Relaxed structures: Fm-3m K2SnCl6(100) on Fm-3m SrTe(100)

1 cell of K2SnCl6(100) on 2 of SrTe(100), with [01-1] along [001]; the film is strained by −4.4% and −4.4% in the plane and +4.5% along its normal. The learned potential PET-MAD placed the film on the substrate, for up to three pairs of terminations. DFT then relaxed up to 6 Å on each side of the interface, with the rest of the substrate held and the rest of the film rigid, and the same atoms of each slab alone.

The interface (24 Cl, 8 K, 4 Sn, 12 Sr and 12 Te atoms), relaxed in r2SCAN+rVV10:
60
Lattice="4.723 4.723 0 -4.723 4.723 0 0 0 53.76" pbc="T T F"
Te 0.004 0.004 6.926
Te 0.004 4.727 6.926
Sr -2.355 2.364 7.053
Sr -2.355 7.087 7.053
Te -2.358 2.366 10.311
Te 2.365 2.366 10.311
Sr -4.716 4.728 10.268
Sr 0.007 4.728 10.268
Te 0 0 13.618
Sr -2.361 2.361 13.618
Sr 2.361 2.361 13.618
Te 0 4.723 13.618
Sr 0 0 16.958
Te -2.362 2.362 16.958
Te 2.361 2.361 16.958
Sr 0 4.723 16.958
Sr 2.348 2.358 20.251
Te -0.009 4.726 20.279
Sr 2.36 7.08 20.337
Te -0.008 9.435 20.286
Te 2.312 2.356 23.465
Sr -0.037 4.747 23.609
Sr -0.036 9.406 23.626
Te 2.362 7.076 23.745
Cl -0.604 5.276 26.651
Cl -0.629 8.776 26.689
Cl 0.969 2.281 26.927
K -2.198 2.369 27.242
Sn -1.658 7.006 28.047
Cl 0.376 6.998 29.429
Cl 2.288 4.04 29.598
Cl -2.415 5.195 29.553
Cl -1.924 2.28 31.505
K 0.129 4.757 31.592
K 0.103 9.273 31.577
Cl 0.388 2.144 33.981
Sn -2.013 2.273 33.978
Cl 2.579 4.594 33.981
Cl -1.885 4.674 33.976
Cl 0.308 7.126 33.974
Cl -2.016 2.275 36.449
K -4.378 4.634 36.561
K 0.346 4.634 36.561
Cl -2.011 6.994 36.67
Cl 0.308 2.403 39.137
Cl -2.144 4.594 39.144
Cl 2.838 4.674 39.139
Cl 0.388 6.867 39.144
Sn -2.013 6.996 39.14
K 0.343 4.627 41.645
Cl -2.02 7.002 41.609
K -4.375 4.629 41.747
Cl -2.011 2.243 41.892
Cl -1.698 4.666 44.225
Cl 2.364 4.586 44.289
Cl 0.36 1.935 44.411
Sn -2.021 2.263 44.375
Cl 0.318 7.326 44.381
K 0.292 4.697 46.475
Cl -2.04 2.299 46.861

The strained slab of Fm-3m K2SnCl6(100) alone (24 Cl, 8 K and 4 Sn atoms), relaxed in r2SCAN+rVV10:
36
Lattice="4.723 4.723 0 -4.723 4.723 0 0 0 34.56" pbc="T T F"
Cl -1.963 6.058 6.95
K -2.196 2.853 7.621
Cl 3.446 4.44 8.534
Sn -1.925 6.941 9.217
Cl 0.437 2.776 9.252
Cl 0.443 6.371 9.497
Cl -2.441 4.677 10.035
Cl 2.788 2.798 11.662
K 0.229 4.684 12.121
Cl -2.01 2.215 12.257
K -4.378 4.74 12.358
Cl 0.376 2.14 14.731
Sn -2.025 2.269 14.727
Cl 2.568 4.59 14.73
Cl -1.897 4.67 14.726
Cl 0.297 7.122 14.724
Cl -2.028 2.271 17.199
K -4.39 4.63 17.311
K 0.335 4.63 17.31
Cl -2.022 6.989 17.419
Cl 0.297 2.399 19.886
Cl -2.155 4.59 19.893
Cl 2.826 4.67 19.888
Cl 0.376 6.863 19.893
Sn -2.025 6.992 19.89
K 0.331 4.623 22.395
Cl -2.031 6.998 22.359
K -4.386 4.625 22.497
Cl -2.023 2.239 22.641
Cl 2.352 4.581 25.038
Cl -1.709 4.661 24.974
Sn -2.032 2.259 25.124
Cl 0.306 7.322 25.13
Cl 0.348 1.931 25.161
K 0.28 4.692 27.225
Cl -2.051 2.295 27.61
